Relaxed structures: Cu9Zn2

In Cu9Zn2, every Cu atom was replaced by Li, Ag or Au. Each began in the structure of Cu9Zn2, and the atoms and the lattice relaxed within its symmetry.

Cu9Zn2 (C2/m), relaxed in PBEsol:
{"group": "C2/m", "cell": {"a": 12.96, "b": 3.6, "c": 5.696, "beta": 105.28}, "sites": [["Cu", "2a", 0, 0, 0], ["Cu", "4i", 0.0461, 0.5, 0.7263], ["Cu", "4i", 0.0896, 0, 0.4552], ["Cu", "4i", 0.1812, 0, 0.9057], ["Cu", "4i", 0.2265, 0.5, 0.6363], ["Zn", "4i", 0.137, 0.5, 0.1829]]}

Li9Zn2 (C2/m), relaxed in PBEsol:
{"group": "C2/m", "cell": {"a": 14.566, "b": 4.156, "c": 6.386, "beta": 105.85}, "sites": [["Li", "2a", 0, 0, 0], ["Li", "4i", 0.041, 0.5, 0.7427], ["Li", "4i", 0.0954, 0, 0.4424], ["Li", "4i", 0.1835, 0, 0.9249], ["Li", "4i", 0.2275, 0.5, 0.6354], ["Zn", "4i", 0.1404, 0.5, 0.1818]]}

Ag9Zn2 (C2/m), relaxed in PBEsol:
{"group": "C2/m", "cell": {"a": 14.489, "b": 4.003, "c": 6.36, "beta": 105.3}, "sites": [["Ag", "2a", 0, 0, 0], ["Ag", "4i", 0.0454, 0.5, 0.734], ["Ag", "4i", 0.0903, 0, 0.4494], ["Ag", "4i", 0.1822, 0, 0.9114], ["Ag", "4i", 0.228, 0.5, 0.6353], ["Zn", "4i", 0.1383, 0.5, 0.184]]}

Au9Zn2 (C2/m), relaxed in PBEsol:
{"group": "C2/m", "cell": {"a": 14.402, "b": 4.074, "c": 6.472, "beta": 107.23}, "sites": [["Au", "2a", 0, 0, 0], ["Au", "4i", 0.0459, 0.5, 0.7443], ["Au", "4i", 0.0886, 0, 0.4487], ["Au", "4i", 0.1838, 0, 0.9063], ["Au", "4i", 0.2298, 0.5, 0.6351], ["Zn", "4i", 0.1392, 0.5, 0.1885]]}
